Relaxed structures: P-3m1 Er2O2Se(0001) on I-42d CuGaS2(101)

8 cells of Er2O2Se(0001) on 3 of CuGaS2(101), with [1-100] along [11-1]; the film is strained by −1.3% and −3.8% in the plane and +2.0% along its normal. The learned potential PET-MAD placed the film on the substrate, for up to three pairs of terminations. DFT then relaxed up to 6 Å on each side of the interface, with the rest of the substrate held and the rest of the film rigid, and the same atoms of each slab alone.

The interface (30 Cu, 48 Er, 30 Ga, 48 O, 60 S and 24 Se atoms), relaxed in r2SCAN+rVV10:
240
Lattice="-2.6528 5.8653 0 -13.2638 -5.8653 0 0 0 57.6" pbc="T T F"
S -14.59 -0.834 6.836
S -9.284 -0.834 6.836
S -3.979 -0.834 6.836
S -11.998 -3.13 7.823
S -9.345 2.735 7.823
S -4.04 2.735 7.823
Ga -13.644 0.771 7.961
Ga -8.339 0.771 7.961
Ga -3.034 0.771 7.961
Ga -10.619 -1.472 8.515
Ga -5.313 -1.472 8.515
Ga -2.661 4.394 8.515
S -11.863 0.371 9.244
S -6.557 0.371 9.244
S -1.252 0.371 9.244
Cu -13.165 -3.69 9.704
Cu -10.512 2.175 9.704
Cu -5.207 2.175 9.704
S -14.603 -1.992 10.345
S -9.297 -1.992 10.345
S -6.644 3.873 10.345
Cu -13.297 -0.219 10.926
Cu -7.991 -0.219 10.926
Cu -2.686 -0.22 10.926
S -11.937 -4.296 11.538
S -9.284 1.569 11.538
S -3.979 1.569 11.538
Ga -10.611 -2.533 12.127
Ga -7.958 3.332 12.127
Ga -2.653 3.332 12.127
S -11.94 -0.767 12.719
S -6.634 -0.767 12.719
S -3.982 5.098 12.719
Ga -13.264 -4.866 13.31
Ga -10.611 0.999 13.31
Ga -5.306 0.999 13.31
S -9.285 -3.099 13.904
S -6.632 2.767 13.904
S -1.326 2.767 13.904
Cu -13.264 -1.333 14.494
Cu -7.958 -1.333 14.494
Cu -5.306 4.532 14.494
S -14.588 0.433 15.085
S -9.282 0.433 15.085
S -3.977 0.433 15.085
Cu -10.611 -3.666 15.676
Cu -7.958 2.199 15.676
Cu -2.653 2.199 15.676
S -11.937 -1.901 16.266
S -6.632 -1.901 16.266
S -3.979 3.964 16.266
Ga -10.611 -0.134 16.859
Ga -5.306 -0.134 16.859
Ga -2.653 5.732 16.859
S -11.94 1.633 17.451
S -6.634 1.633 17.451
S -1.329 1.633 17.451
Ga -13.264 -2.466 18.042
Ga -7.958 -2.466 18.042
Ga -5.306 3.399 18.042
S -14.59 -0.699 18.636
S -9.285 -0.699 18.636
S -3.979 -0.699 18.636
Cu -13.264 1.066 19.225
Cu -7.958 1.066 19.225
Cu -2.653 1.066 19.225
S -11.935 -3.033 19.817
S -9.282 2.832 19.817
S -3.977 2.832 19.817
Cu -10.611 -1.267 20.408
Cu -5.306 -1.267 20.408
Cu -2.653 4.599 20.408
S -11.937 0.499 20.998
S -6.632 0.499 20.998
S -1.326 0.499 20.998
Ga -13.264 -3.599 21.591
Ga -10.611 2.266 21.591
Ga -5.306 2.266 21.591
S -14.593 -1.833 22.183
S -9.287 -1.833 22.183
S -6.634 4.032 22.183
Ga -13.264 -0.067 22.774
Ga -7.958 -0.067 22.774
Ga -2.653 -0.067 22.774
S -11.937 -4.165 23.368
S -9.285 1.701 23.368
S -3.979 1.701 23.368
Cu -10.611 -2.4 23.957
Cu -7.958 3.466 23.957
Cu -2.653 3.466 23.957
S -3.969 5.222 24.536
S -11.937 -0.639 24.573
S -6.624 -0.632 24.556
Cu -13.245 -4.762 25.15
Cu -5.334 1.16 25.136
Cu -10.582 1.105 25.163
S -14.555 -2.96 25.67
S -9.265 -2.979 25.698
S -6.664 2.916 25.751
Ga -7.928 -1.25 26.338
Ga -5.318 4.672 26.305
Ga -13.255 -1.231 26.362
S -3.904 0.634 26.831
S -9.236 0.533 26.919
S -14.569 0.562 26.921
Ga -10.552 -3.531 27.496
Ga -2.586 2.436 27.473
Ga -7.892 2.283 27.594
S -3.966 4.189 28.096
S -11.962 -1.86 28.186
S -6.629 -1.825 28.18
Cu -5.487 0.083 28.21
Cu -10.879 0.086 28.295
Cu -0.31 0.35 28.381
S -6.646 1.605 29.302
S -12.085 1.66 29.288
S -1.619 1.858 29.372
Cu -5.053 3.114 29.638
Cu -12.826 -3.314 29.741
Cu -8.113 -2.42 29.679
O -11.973 -3.561 31.531
O -8.555 -2.062 31.579
O -4.898 3.03 31.613
O -14.885 -1.356 31.676
O -5.263 -0.67 31.662
O -11.56 0.032 31.721
O -8.362 1.561 31.776
O -1.962 0.71 31.861
Er -9.811 -3.87 32.068
Er -6.208 1.264 32.114
Er -2.778 2.721 32.174
Er -13.14 -5.348 32.296
Er -6.466 -2.359 32.326
Er -12.815 -1.612 32.309
Er -9.502 -0.154 32.339
Er -3.201 -0.92 32.357
Se -14.011 -3.357 34.24
Se -10.688 -1.937 34.217
Se -7.372 -0.411 34.239
Se -13.674 0.347 34.216
Se -4.096 1.063 34.224
Se -10.413 1.791 34.241
Se -7.038 3.205 34.248
Se -3.711 4.663 34.257
Er -11.916 -3.607 36.224
Er -8.599 -2.142 36.22
Er -14.902 -1.408 36.219
Er -5.28 -0.671 36.216
Er -11.583 0.059 36.216
Er -1.972 0.788 36.21
Er -8.271 1.525 36.221
Er -4.948 2.988 36.224
O -13.13 -5.337 36.807
O -9.814 -3.87 36.807
O -6.498 -2.404 36.807
O -12.799 -1.671 36.807
O -3.182 -0.937 36.807
O -9.482 -0.204 36.807
O -6.167 1.262 36.807
O -2.851 2.728 36.807
O -11.916 -3.592 38.492
O -8.601 -2.126 38.492
O -14.901 -1.393 38.492
O -5.285 -0.659 38.492
O -11.585 0.074 38.492
O -1.969 0.807 38.492
O -8.269 1.54 38.492
O -4.953 3.007 38.492
Er -13.132 -5.321 39.081
Er -9.816 -3.854 39.081
Er -6.5 -2.388 39.081
Er -12.8 -1.655 39.081
Er -3.184 -0.922 39.081
Er -9.484 -0.189 39.081
Er -6.168 1.278 39.081
Er -2.852 2.744 39.081
Se -14.016 -3.364 41.073
Se -10.7 -1.898 41.073
Se -7.384 -0.432 41.073
Se -13.684 0.301 41.073
Se -4.068 1.035 41.073
Se -10.368 1.768 41.073
Se -7.053 3.234 41.073
Se -3.736 4.7 41.073
Er -11.916 -3.607 43.066
Er -8.6 -2.141 43.066
Er -14.9 -1.408 43.066
Er -5.284 -0.675 43.066
Er -11.584 0.058 43.066
Er -1.968 0.791 43.066
Er -8.268 1.525 43.066
Er -4.952 2.991 43.066
O -13.13 -5.337 43.654
O -9.814 -3.87 43.654
O -6.498 -2.404 43.654
O -12.799 -1.671 43.654
O -3.182 -0.937 43.654
O -9.482 -0.204 43.654
O -6.167 1.262 43.654
O -2.851 2.728 43.654
O -11.916 -3.592 45.339
O -8.601 -2.126 45.339
O -14.901 -1.393 45.339
O -5.285 -0.659 45.339
O -11.585 0.074 45.339
O -1.969 0.807 45.339
O -8.269 1.54 45.339
O -4.953 3.007 45.339
Er -13.129 -5.322 45.964
Er -9.813 -3.855 45.964
Er -6.497 -2.389 45.964
Er -12.797 -1.656 45.964
Er -3.181 -0.922 45.964
Er -9.481 -0.189 45.964
Er -6.165 1.277 45.964
Er -2.849 2.743 45.964
Se -14.015 -3.369 47.991
Se -10.699 -1.902 47.991
Se -7.383 -0.436 47.991
Se -13.683 0.297 47.991
Se -4.067 1.031 47.991
Se -10.367 1.764 47.991
Se -7.051 3.23 47.991
Se -3.735 4.696 47.991
Er -11.914 -3.609 50.02
Er -8.598 -2.143 50.02
Er -14.899 -1.409 50.02
Er -5.282 -0.676 50.02
Er -11.583 0.057 50.02
Er -1.966 0.79 50.02
Er -8.267 1.523 50.02
Er -4.951 2.99 50.02
O -13.13 -5.335 50.648
O -9.814 -3.869 50.648
O -6.498 -2.403 50.648
O -12.799 -1.669 50.648
O -3.182 -0.936 50.648
O -9.482 -0.203 50.648
O -6.167 1.263 50.648
O -2.851 2.729 50.648

The strained slab of P-3m1 Er2O2Se(0001) alone (48 Er, 48 O and 24 Se atoms), relaxed in r2SCAN+rVV10:
120
Lattice="-2.6528 5.8653 0 -13.2638 -5.8653 0 0 0 33.6" pbc="T T F"
O -11.918 -3.6 7.372
O -8.601 -2.134 7.372
O -14.902 -1.401 7.372
O -5.286 -0.668 7.372
O -11.586 0.066 7.372
O -1.97 0.799 7.372
O -8.27 1.532 7.372
O -4.954 2.998 7.372
Er -13.133 -5.323 7.982
Er -9.817 -3.857 7.982
Er -6.501 -2.391 7.982
Er -12.801 -1.658 7.982
Er -3.185 -0.924 7.982
Er -9.485 -0.191 7.982
Er -6.169 1.275 7.982
Er -2.853 2.742 7.982
Se -14.017 -3.37 9.962
Se -10.701 -1.904 9.962
Se -7.385 -0.438 9.962
Se -13.685 0.295 9.962
Se -4.069 1.029 9.962
Se -10.369 1.762 9.962
Se -7.053 3.228 9.962
Se -3.737 4.694 9.962
Er -11.917 -3.616 11.947
Er -8.601 -2.15 11.947
Er -14.901 -1.416 11.948
Er -5.285 -0.683 11.947
Er -11.585 0.05 11.947
Er -1.969 0.783 11.947
Er -8.269 1.516 11.947
Er -4.953 2.983 11.947
O -13.131 -5.344 12.536
O -9.815 -3.878 12.536
O -6.499 -2.412 12.536
O -12.8 -1.679 12.536
O -3.183 -0.945 12.536
O -9.484 -0.212 12.536
O -6.168 1.254 12.536
O -2.852 2.72 12.536
O -11.918 -3.6 14.22
O -8.602 -2.134 14.22
O -14.902 -1.401 14.22
O -5.286 -0.667 14.22
O -11.586 0.066 14.22
O -1.97 0.799 14.22
O -8.27 1.532 14.22
O -4.954 2.998 14.22
Er -13.133 -5.329 14.809
Er -9.817 -3.862 14.809
Er -6.501 -2.396 14.809
Er -12.801 -1.663 14.809
Er -3.185 -0.93 14.809
Er -9.485 -0.197 14.809
Er -6.169 1.27 14.809
Er -2.853 2.736 14.809
Se -14.017 -3.372 16.802
Se -10.701 -1.906 16.802
Se -7.385 -0.44 16.802
Se -13.685 0.293 16.802
Se -4.069 1.027 16.802
Se -10.37 1.76 16.802
Se -7.054 3.226 16.802
Se -3.738 4.692 16.802
Er -11.917 -3.615 18.795
Er -8.601 -2.149 18.795
Er -14.901 -1.416 18.795
Er -5.285 -0.683 18.795
Er -11.585 0.05 18.795
Er -1.969 0.783 18.795
Er -8.269 1.517 18.795
Er -4.953 2.983 18.795
O -13.131 -5.344 19.383
O -9.815 -3.878 19.383
O -6.499 -2.412 19.383
O -12.8 -1.679 19.383
O -3.183 -0.945 19.383
O -9.484 -0.212 19.383
O -6.168 1.254 19.383
O -2.852 2.72 19.383
O -11.918 -3.6 21.068
O -8.602 -2.134 21.068
O -14.902 -1.401 21.068
O -5.286 -0.667 21.068
O -11.586 0.066 21.068
O -1.97 0.799 21.068
O -8.27 1.532 21.068
O -4.954 2.998 21.068
Er -13.13 -5.33 21.693
Er -9.814 -3.863 21.693
Er -6.498 -2.397 21.693
Er -12.798 -1.664 21.693
Er -3.182 -0.93 21.693
Er -9.482 -0.197 21.693
Er -6.166 1.269 21.693
Er -2.85 2.735 21.693
Se -14.016 -3.377 23.72
Se -10.7 -1.91 23.72
Se -7.384 -0.444 23.72
Se -13.684 0.289 23.72
Se -4.068 1.022 23.72
Se -10.368 1.756 23.72
Se -7.052 3.222 23.72
Se -3.736 4.688 23.72
Er -11.915 -3.617 25.749
Er -8.599 -2.151 25.749
Er -14.9 -1.417 25.749
Er -5.284 -0.684 25.749
Er -11.584 0.049 25.749
Er -1.968 0.782 25.749
Er -8.268 1.515 25.749
Er -4.952 2.982 25.749
O -13.131 -5.343 26.377
O -9.815 -3.877 26.377
O -6.499 -2.411 26.377
O -12.8 -1.677 26.377
O -3.183 -0.944 26.377
O -9.484 -0.211 26.377
O -6.168 1.255 26.377
O -2.852 2.721 26.377

The interface (30 Cu, 48 Er, 30 Ga, 48 O, 60 S and 24 Se atoms), relaxed in r2SCAN+rVV10:
240
Lattice="-2.6528 5.8653 0 -13.2638 -5.8653 0 0 0 57.6" pbc="T T F"
S -12.258 1.563 6.973
S -6.952 1.563 6.973
S -1.647 1.563 6.973
Cu -13.337 -5.598 7.527
Cu -10.684 0.267 7.527
Cu -5.378 0.267 7.527
Cu -13.569 -3.011 8.179
Cu -8.263 -3.011 8.179
Cu -5.611 2.854 8.179
S -14.495 -0.915 8.479
S -9.19 -0.915 8.479
S -3.884 -0.915 8.479
Ga -13.179 0.956 8.93
Ga -7.873 0.956 8.93
Ga -2.568 0.956 8.93
S -11.903 -3.18 9.636
S -9.251 2.685 9.636
S -3.945 2.685 9.636
Ga -10.619 -1.379 10.225
Ga -5.313 -1.379 10.225
Ga -2.66 4.486 10.225
S -11.946 0.38 10.81
S -6.64 0.38 10.81
S -1.335 0.38 10.81
Cu -13.263 -3.727 11.387
Cu -10.61 2.138 11.387
Cu -5.305 2.138 11.387
S -14.588 -1.967 11.986
S -9.282 -1.967 11.986
S -6.629 3.899 11.986
Cu -13.264 -0.2 12.578
Cu -7.958 -0.2 12.578
Cu -2.653 -0.2 12.578
S -11.937 -4.301 13.167
S -9.285 1.565 13.167
S -3.979 1.565 13.167
Ga -10.611 -2.533 13.761
Ga -7.958 3.332 13.761
Ga -2.653 3.332 13.761
S -11.94 -0.767 14.352
S -6.634 -0.767 14.352
S -3.982 5.098 14.352
Ga -13.264 -4.866 14.944
Ga -10.611 0.999 14.944
Ga -5.306 0.999 14.944
S -9.285 -3.099 15.537
S -6.632 2.767 15.537
S -1.326 2.767 15.537
Cu -13.264 -1.333 16.127
Cu -7.958 -1.333 16.127
Cu -5.306 4.532 16.127
S -14.588 0.433 16.718
S -9.282 0.433 16.718
S -3.977 0.433 16.718
Cu -10.611 -3.666 17.309
Cu -7.958 2.199 17.309
Cu -2.653 2.199 17.309
S -11.937 -1.901 17.899
S -6.632 -1.901 17.899
S -3.979 3.964 17.899
Ga -10.611 -0.134 18.493
Ga -5.306 -0.134 18.493
Ga -2.653 5.732 18.493
S -11.94 1.633 19.084
S -6.634 1.633 19.084
S -1.329 1.633 19.084
Ga -13.264 -2.466 19.676
Ga -7.958 -2.466 19.676
Ga -5.306 3.399 19.676
S -14.59 -0.699 20.269
S -9.285 -0.699 20.269
S -3.979 -0.699 20.269
Cu -13.264 1.066 20.858
Cu -7.958 1.066 20.858
Cu -2.653 1.066 20.858
S -11.935 -3.033 21.45
S -9.282 2.832 21.45
S -3.977 2.832 21.45
Cu -10.611 -1.267 22.041
Cu -5.306 -1.267 22.041
Cu -2.653 4.599 22.041
S -11.937 0.499 22.631
S -6.632 0.499 22.631
S -1.326 0.499 22.631
Ga -13.264 -3.599 23.224
Ga -10.611 2.266 23.224
Ga -5.306 2.266 23.224
S -14.593 -1.833 23.816
S -9.287 -1.833 23.816
S -6.634 4.032 23.816
Ga -13.267 -0.057 24.413
Ga -7.98 -0.056 24.357
Ga -2.618 -0.08 24.417
S -11.943 -4.158 25.027
S -9.298 1.693 24.998
S -3.921 1.707 24.981
Cu -7.993 3.484 25.59
Cu -10.571 -2.411 25.652
Cu -2.558 3.437 25.695
S -6.688 -0.608 26.116
S -11.944 -0.639 26.166
S -3.925 5.238 26.188
Cu -5.22 1.037 26.713
Cu -10.592 1.119 26.799
Cu -13.205 -4.737 26.865
S -6.475 2.889 27.177
S -9.248 -3.014 27.447
S -1.312 2.845 27.565
Ga -8.079 -1.081 27.892
Ga -2.699 -1.091 27.904
Ga -13.236 -1.208 27.998
Ga -8.274 2.585 28.399
S -4.047 0.562 28.599
S -14.584 0.508 28.673
S -9.309 0.666 28.691
Ga -10.593 -3.637 29.267
S -6.397 -1.456 29.318
Ga -2.842 2.339 29.254
S -11.513 -1.544 29.396
S -4.186 4.069 29.69
O -10.156 -4.157 31.112
O -2.793 2.113 31.187
O -6.561 0.88 31.497
O -3.676 -1.435 31.615
O -9.761 -0.719 31.646
O -6.888 -2.965 31.715
O -13.231 -2.168 31.659
O -0.165 0.096 31.67
Er -11.886 -0.489 31.944
Er -5.355 2.546 31.96
Er -5.72 -1.135 32.066
Er -2.279 0.178 32.103
Er -12.324 -4.061 32.166
Er -8.912 -2.605 32.232
Er -8.62 1.038 32.191
Er -1.978 4.013 32.172
Se -4.412 0.597 34.024
Se -11.067 -2.368 34.088
Se -7.718 -0.9 34.147
Se -13.989 -0.145 34.068
Se -10.774 1.245 34.099
Se -1.131 2.006 34.117
Se -7.38 2.762 34.114
Se -4.088 4.162 34.072
Er -10.164 -4.331 36.086
Er -6.845 -2.87 36.07
Er -13.154 -2.133 36.078
Er -3.544 -1.402 36.069
Er -9.834 -0.666 36.085
Er -0.217 0.069 36.072
Er -6.517 0.809 36.074
Er -3.206 2.259 36.081
O -12.268 -4.07 36.664
O -8.952 -2.604 36.664
O -5.636 -1.138 36.664
O -11.937 -0.404 36.664
O -2.321 0.329 36.664
O -8.621 1.062 36.664
O -5.305 2.528 36.664
O -1.989 3.995 36.664
O -10.166 -4.348 38.349
O -6.85 -2.882 38.349
O -13.15 -2.149 38.349
O -3.534 -1.416 38.349
O -9.834 -0.683 38.349
O -0.218 0.051 38.349
O -6.519 0.784 38.349
O -3.203 2.25 38.349
Er -12.267 -4.086 38.938
Er -8.951 -2.62 38.938
Er -5.635 -1.153 38.938
Er -11.935 -0.42 38.938
Er -2.319 0.313 38.938
Er -8.619 1.046 38.938
Er -5.303 2.513 38.938
Er -1.987 3.979 38.938
Se -11.051 -2.377 40.93
Se -7.735 -0.91 40.93
Se -14.035 -0.177 40.93
Se -4.419 0.556 40.93
Se -10.719 1.289 40.93
Se -1.103 2.022 40.93
Se -7.403 2.756 40.93
Se -4.087 4.222 40.93
Er -10.167 -4.333 42.924
Er -6.851 -2.866 42.924
Er -13.151 -2.133 42.924
Er -3.535 -1.4 42.924
Er -9.835 -0.667 42.924
Er -0.219 0.066 42.924
Er -6.519 0.799 42.924
Er -3.203 2.266 42.924
O -12.268 -4.07 43.512
O -8.952 -2.604 43.512
O -5.636 -1.138 43.512
O -11.937 -0.404 43.512
O -2.321 0.329 43.512
O -8.621 1.062 43.512
O -5.305 2.528 43.512
O -1.989 3.995 43.512
O -10.166 -4.348 45.197
O -6.85 -2.882 45.197
O -13.15 -2.149 45.197
O -3.534 -1.416 45.197
O -9.834 -0.683 45.197
O -0.218 0.051 45.197
O -6.519 0.784 45.197
O -3.203 2.25 45.197
Er -12.27 -4.085 45.822
Er -8.954 -2.619 45.822
Er -5.638 -1.153 45.822
Er -11.938 -0.419 45.822
Er -2.322 0.314 45.822
Er -8.622 1.047 45.822
Er -5.306 2.513 45.822
Er -1.99 3.98 45.822
Se -11.052 -2.372 47.848
Se -7.736 -0.906 47.848
Se -14.036 -0.173 47.848
Se -4.42 0.56 47.848
Se -10.72 1.293 47.848
Se -1.104 2.027 47.848
Se -7.404 2.76 47.848
Se -4.088 4.226 47.848
Er -10.168 -4.332 49.878
Er -6.852 -2.865 49.878
Er -13.152 -2.132 49.878
Er -3.536 -1.399 49.878
Er -9.836 -0.666 49.878
Er -0.22 0.068 49.878
Er -6.521 0.801 49.878
Er -3.205 2.267 49.878
O -12.268 -4.071 50.506
O -8.952 -2.605 50.506
O -5.636 -1.139 50.506
O -11.937 -0.406 50.506
O -2.321 0.328 50.506
O -8.621 1.061 50.506
O -5.305 2.527 50.506
O -1.989 3.993 50.506
